Relaxed surfaces of Ni2TiO4 (Fd-3m)

Miller indices refer to the conventional cell with roughly a = 8.4 Å. A slab's termination, or an adsorbate's site, needn't be the most stable one. Unless it was free, the lattice is the bulk crystal's, which may come from another functional.

A (110) slab (16 Ni, 32 O and 8 Ti atoms, net moment 32 μB), relaxed in r2SCAN+U:
56
Lattice="5.9056 0 0 0 8.3518 0 0 0 26.5652" pbc="T T F"
O 3.002 0.085 7.715
O 0.199 0.096 7.752
Ni 1.541 1.475 7.763
Ti 4.486 0.833 8.561
O 2.984 2.33 8.748
O 5.867 2.369 8.688
Ti 1.533 7.304 8.755
O 0.155 6.1 8.947
O 2.91 6.076 8.91
Ni 0.029 4.22 9.049
Ni 2.964 4.201 9.069
O 4.473 0.025 10.208
Ni 4.464 6.316 10.216
O 1.519 0.016 10.299
Ni 1.481 2.083 10.294
O 1.491 4.094 10.386
O 4.456 4.243 10.367
Ni 0.03 0.006 11.721
Ni 2.989 0.009 11.718
O 0.06 2.058 11.773
O 2.937 2.061 11.769
Ti 4.452 3.101 11.815
Ti 1.501 5.277 11.819
O 3.019 6.309 11.779
O 5.891 6.311 11.788
O 1.507 0.001 13.194
O 4.458 0.025 13.185
Ni 4.454 6.27 13.242
Ni 1.504 2.094 13.253
O 1.5 4.201 13.31
O 4.451 4.177 13.301
Ti 4.457 1.101 14.676
O 0.067 2.135 14.707
O 2.939 2.133 14.716
O 3.021 6.237 14.726
O 5.898 6.234 14.722
Ti 1.506 7.277 14.68
Ni 0.023 4.182 14.774
Ni 2.969 4.185 14.777
O 1.502 0.067 16.129
O 4.467 8.27 16.109
O 4.439 4.192 16.196
Ni 4.476 6.259 16.201
Ni 1.493 2.14 16.279
O 1.485 4.201 16.287
Ni 0.024 0.044 17.446
Ni 2.994 0.025 17.426
O 5.803 1.925 17.549
O 3.048 1.9 17.585
Ti 4.424 3.128 17.74
O 2.974 6.506 17.747
O 0.091 6.545 17.807
Ti 1.472 5.009 17.934
O 5.759 4.272 18.743
Ni 4.416 5.651 18.733
O 2.956 4.261 18.78

A (310) slab (32 Ni, 64 O and 16 Ti atoms, net moment 64 μB), relaxed in r2SCAN+U:
112
Lattice="8.3518 0 0 0 13.2054 0 0 0 25.2884" pbc="T T F"
O 2.192 9.862 7.059
O 1.997 4.053 7.412
Ni 0.621 10.664 7.586
O 3.954 6.955 7.869
O 0.111 12.476 7.892
Ti 1.042 2.82 8.054
Ni 2.051 5.942 8.099
Ti 3.218 8.785 8.105
Ni 2.121 12.698 8.105
O 3.97 12.736 8.093
O 0.151 6.083 8.168
O 2.079 1.429 8.62
O 6.318 1.375 8.647
Ni 4.239 1.326 8.742
Ni 8.278 7.853 8.832
O 6.32 8.006 8.79
O 1.895 7.999 8.976
O 8.293 9.917 9.24
Ti 7.31 13.183 9.221
Ti 5.201 6.704 9.27
O 4.204 9.829 9.279
O 4.228 3.242 9.385
Ni 6.203 3.259 9.411
O 8.26 3.377 9.352
Ni 6.251 9.861 9.403
O 6.186 5.234 9.89
O 6.236 11.826 9.889
Ni 4.163 11.88 9.866
O 2.148 5.318 10.025
Ni 8.305 5.328 9.964
O 2.056 11.88 9.977
O 0.001 0.655 10.596
Ni 2.074 0.682 10.64
O 4.134 0.653 10.669
Ti 3.181 3.942 10.678
O 4.188 7.285 10.716
Ti 1.037 10.52 10.662
Ni 2.081 7.23 10.787
O 0.002 7.274 10.801
O 2.052 2.61 11.318
Ni 8.343 2.643 11.305
O 6.283 2.679 11.335
Ni 4.169 9.24 11.317
O 6.246 9.291 11.328
O 2.101 9.23 11.412
O 8.312 4.616 11.943
O 4.189 11.205 11.865
Ni 6.251 11.243 11.918
Ti 5.2 1.333 11.993
Ni 6.249 4.639 11.971
O 8.335 11.214 11.979
O 4.208 4.64 12.056
Ti 7.276 7.946 12.091
Ni 0.001 0.003 12.596
O 2.04 0.034 12.583
O 6.302 13.181 12.577
O 2.127 6.627 12.711
Ni 4.177 6.6 12.693
O 6.216 6.569 12.705
O 0.032 1.963 13.233
Ti 3.1 11.862 13.197
Ni 2.073 1.963 13.318
O 4.136 1.987 13.346
Ti 1.024 5.27 13.295
O 4.159 8.594 13.309
O 0.014 8.603 13.423
Ni 2.075 8.565 13.371
O 6.277 10.578 13.877
O 2.107 3.924 13.953
Ni 4.167 3.96 13.984
O 6.227 3.993 13.97
O 2.07 10.517 13.96
Ni 8.345 10.568 13.971
O 4.178 12.534 14.487
Ni 6.256 12.579 14.501
Ti 7.357 2.661 14.61
Ni 6.25 5.921 14.648
O 8.31 5.95 14.619
Ti 5.213 9.288 14.626
O 0.012 12.523 14.572
O 4.177 5.947 14.693
Ni 4.129 1.274 15.325
O 6.324 1.284 15.264
O 6.232 7.929 15.311
O 2.01 1.369 15.398
Ni 8.339 7.928 15.422
O 2.06 7.982 15.399
O 4.084 3.226 15.936
Ni 2.027 3.344 15.878
O 0.052 3.361 15.904
Ni 2.075 9.947 15.886
O 4.117 9.891 16.049
O 0.028 9.979 16.009
Ti 1.025 13.104 16.018
Ti 3.134 6.626 16.068
O 6.071 11.809 16.313
Ni 0.063 5.277 16.547
O 2.145 11.803 16.498
Ni 4.102 11.955 16.456
O 2.142 5.228 16.641
O 6.255 5.173 16.669
O 4.327 0.52 17.12
Ni 6.227 0.661 17.189
Ti 5.218 3.783 17.234
Ni 6.297 7.111 17.183
O 8.146 7.072 17.195
Ti 7.394 11.023 17.183
O 4.287 7.332 17.397
O 8.13 12.853 17.419
Ni 4.797 9.144 17.702
O 6.173 2.55 17.876
O 6.368 9.946 18.229
